Relaxed structures: NiBi3 with Cu on 3 of 8 Ni sites

The cell and atoms relaxed within their starting symmetry. The learned potential PET-MAD chose the sites of any additives.

The crystal (Bi24Cu3Ni5), relaxed in r2SCAN:
{"group": "Cm", "cell": {"a": 18.055, "b": 8.322, "c": 14.935, "beta": 126.76}, "sites": [["Bi", "2a", 0.0024, 0.5, 0.1802], ["Bi", "2a", 0.0039, 0, 0.1788], ["Bi", "2a", 0.0266, 0, 0.5888], ["Bi", "2a", 0.0313, 0.5, 0.5938], ["Bi", "2a", 0.1419, 0, 0.8805], ["Bi", "2a", 0.142, 0.5, 0.8779], ["Bi", "2a", 0.2656, 0.5, 0.628], ["Bi", "2a", 0.2719, 0, 0.6362], ["Bi", "2a", 0.326, 0, 0.3205], ["Bi", "2a", 0.327, 0.5, 0.3255], ["Bi", "2a", 0.4249, 0.5, 0.8906], ["Bi", "2a", 0.4292, 0, 0.8956], ["Bi", "4b", 0.1144, 0.2535, 0.1373], ["Bi", "4b", 0.2213, 0.2577, 0.4028], ["Bi", "4b", 0.2432, 0.2488, 0.8214], ["Bi", "4b", 0.3117, 0.2503, 0.0931], ["Bi", "4b", 0.4274, 0.2583, 0.6768], ["Bi", "4b", 0.485, 0.2474, 0.3738], ["Cu", "2a", 0.3452, 0, 0.5202], ["Cu", "4b", 0.4235, 0.25, 0.0155], ["Ni", "2a", 0.3274, 0, 0.9821], ["Ni", "2a", 0.3277, 0.5, 0.9818], ["Ni", "2a", 0.3449, 0.5, 0.5197], ["Ni", "4b", 0.4048, 0.2459, 0.4793]]}
